Relaxed structures: Fm-3m CeO2(110) on Pnma LaGaO3(001)

2 cells of CeO2(110) on 1 of LaGaO3(001), with [001] along [100]; the film is strained by +1.3% and +1.3% in the plane and −1.1% along its normal. The learned potential PET-MAD placed the film on the substrate, for up to three pairs of terminations. DFT then relaxed up to 6 Å on each side of the interface, with the rest of the substrate held and the rest of the film rigid, and the same atoms of each slab alone.

The strained slab of Fm-3m CeO2(110) alone (20 Ce and 40 O atoms), relaxed in r2SCAN+rVV10:
60
Lattice="5.4908 0 0 0 7.7711 0 0 0 30.24" pbc="T T F"
O 1.165 1.954 6.637
O 3.748 1.954 6.639
O 1.165 5.839 6.637
O 3.747 5.84 6.638
Ce 2.455 0.002 6.771
Ce 2.454 3.888 6.771
Ce 5.2 1.953 8.389
Ce 5.2 5.838 8.391
O 1.087 0.009 8.488
O 3.823 0.009 8.489
O 1.086 3.894 8.488
O 3.822 3.895 8.489
Ce 2.456 0.009 10.422
O 1.089 1.952 10.384
O 3.824 1.952 10.384
Ce 2.456 3.894 10.422
O 1.089 5.838 10.384
O 3.824 5.838 10.384
O 1.082 0.009 12.275
O 3.83 0.009 12.275
Ce 5.202 1.952 12.275
O 1.082 3.894 12.275
O 3.83 3.895 12.275
Ce 5.202 5.838 12.275
Ce 2.457 0.01 14.172
O 1.085 1.952 14.172
O 3.827 1.951 14.172
Ce 2.457 3.895 14.172
O 1.085 5.838 14.172
O 3.827 5.837 14.172
O 1.082 0.009 16.069
O 3.83 0.009 16.069
Ce 5.202 1.952 16.069
O 1.082 3.894 16.069
O 3.83 3.895 16.069
Ce 5.202 5.838 16.069
Ce 2.457 0.01 17.965
O 1.085 1.952 17.965
O 3.827 1.951 17.966
Ce 2.457 3.895 17.965
O 1.085 5.838 17.965
O 3.827 5.837 17.966
O 1.079 0.007 19.849
O 3.836 0.009 19.848
Ce 5.202 1.957 19.799
O 1.079 3.893 19.849
O 3.836 3.894 19.848
Ce 5.202 5.843 19.799
O 1.072 1.95 21.739
O 3.827 1.952 21.744
O 1.072 5.835 21.739
O 3.827 5.838 21.744
Ce 2.455 0.011 21.865
Ce 2.455 3.896 21.865
Ce 5.2 1.955 23.453
Ce 5.2 5.84 23.453
O 1.006 0.003 23.58
O 3.916 0.01 23.584
O 1.006 3.889 23.58
O 3.916 3.896 23.584

The interface (20 Ce, 14 Ga, 14 La and 82 O atoms), relaxed in r2SCAN+rVV10:
130
Lattice="5.4908 0 0 0 7.7711 0 0 0 51.2" pbc="T T F"
O 0.704 3.737 6.918
O 4.388 7.751 6.892
O 2.873 5.605 7.578
La 5.369 1.809 7.935
Ga 2.332 3.85 7.88
La 5.309 5.69 7.881
Ga 2.888 7.601 7.945
O 2.819 2.04 8.079
O 1.222 7.546 8.789
O 4.173 4.099 9.431
O 1.477 4.109 9.529
O 3.905 7.564 9.589
O 0.019 1.887 10.354
La 2.812 2.017 10.667
Ga 0.026 3.872 10.746
La 2.698 5.786 10.706
Ga 5.462 0.005 10.775
O 0.095 5.875 11.071
O 1.559 0.274 11.9
O 1.473 3.578 12.067
O 4.265 0.287 12.258
O 4.265 3.599 12.258
O 2.795 5.828 13.11
Ga 2.745 0 13.491
La 0.122 1.943 13.463
Ga 2.745 3.886 13.491
La 5.369 5.828 13.52
O 2.696 1.943 13.873
O 1.226 4.173 14.725
O 1.226 7.484 14.725
O 3.972 4.173 15.013
O 3.972 7.484 15.013
O 5.441 1.943 15.865
Ga 0 0 16.247
Ga 0 3.886 16.247
La 2.624 5.828 16.218
La 2.867 1.943 16.275
O 0.05 5.828 16.628
O 1.519 0.287 17.48
O 1.519 3.599 17.48
O 4.265 0.287 17.768
O 4.265 3.599 17.768
O 2.795 5.828 18.62
Ga 2.745 0 19.002
La 0.122 1.943 18.973
Ga 2.745 3.886 19.002
La 5.369 5.828 19.03
O 2.696 1.943 19.383
O 1.149 7.533 20.145
O 4.17 4.198 20.304
O 1.402 4.07 20.472
O 3.934 7.551 20.612
O 5.415 1.954 21.487
La 2.767 1.959 21.69
La 2.645 5.821 21.724
Ga 5.404 3.904 21.839
Ga 5.475 7.757 21.841
O 0.07 5.814 22.165
O 1.678 0.172 22.698
O 3.728 3.818 22.768
O 4.458 0.064 23.659
O 0.935 3.691 23.723
O 2.569 5.836 24.239
Ga 2.617 0.043 24.268
Ga 2.747 3.843 24.308
O 2.853 1.919 24.624
La 5.463 5.859 24.833
La 5.37 1.973 25.19
O 1.247 0.001 25.588
O 4.086 4.035 25.628
O 4.037 6.248 27.245
O 1.278 2.261 27.286
O 1.305 5.684 27.309
Ce 2.614 0.122 27.445
O 4.042 1.88 27.37
Ce 2.709 4.008 27.466
O 1.252 0.119 29.16
Ce 5.407 2.067 29.201
O 4.075 4.044 29.17
Ce 5.407 5.96 29.157
O 4.012 0.106 29.341
O 1.315 3.99 29.337
O 1.286 2.023 31.138
O 4.032 2.107 31.124
O 4.032 5.916 31.14
O 1.286 5.987 31.12
Ce 2.665 0.115 31.163
Ce 2.656 4.015 31.166
O 1.284 0.121 33.03
O 4.032 0.122 33.029
Ce 5.404 2.065 33.029
O 1.284 4.007 33.03
O 4.032 4.008 33.029
Ce 5.404 5.951 33.029
Ce 2.659 0.122 34.926
O 1.287 2.065 34.926
O 4.029 2.064 34.926
Ce 2.659 4.008 34.926
O 4.029 5.95 34.926
O 1.287 5.951 34.926
O 1.284 0.121 36.823
O 4.032 0.122 36.823
Ce 5.404 2.065 36.823
O 1.284 4.007 36.823
O 4.032 4.008 36.823
Ce 5.404 5.951 36.823
Ce 2.659 0.122 38.72
O 1.287 2.065 38.72
O 4.029 2.064 38.72
Ce 2.659 4.008 38.72
O 4.029 5.95 38.72
O 1.287 5.951 38.72
O 1.281 0.12 40.604
O 4.038 0.122 40.603
Ce 5.404 2.07 40.553
O 1.281 4.006 40.604
O 4.038 4.007 40.603
Ce 5.404 5.955 40.553
O 1.274 2.063 42.494
O 4.028 2.065 42.498
O 1.274 5.948 42.494
O 4.028 5.951 42.498
Ce 2.656 0.124 42.62
Ce 2.656 4.009 42.62
Ce 5.402 2.067 44.208
Ce 5.402 5.953 44.208
O 1.208 0.116 44.334
O 4.117 0.123 44.338
O 1.208 4.001 44.334
O 4.117 4.009 44.338
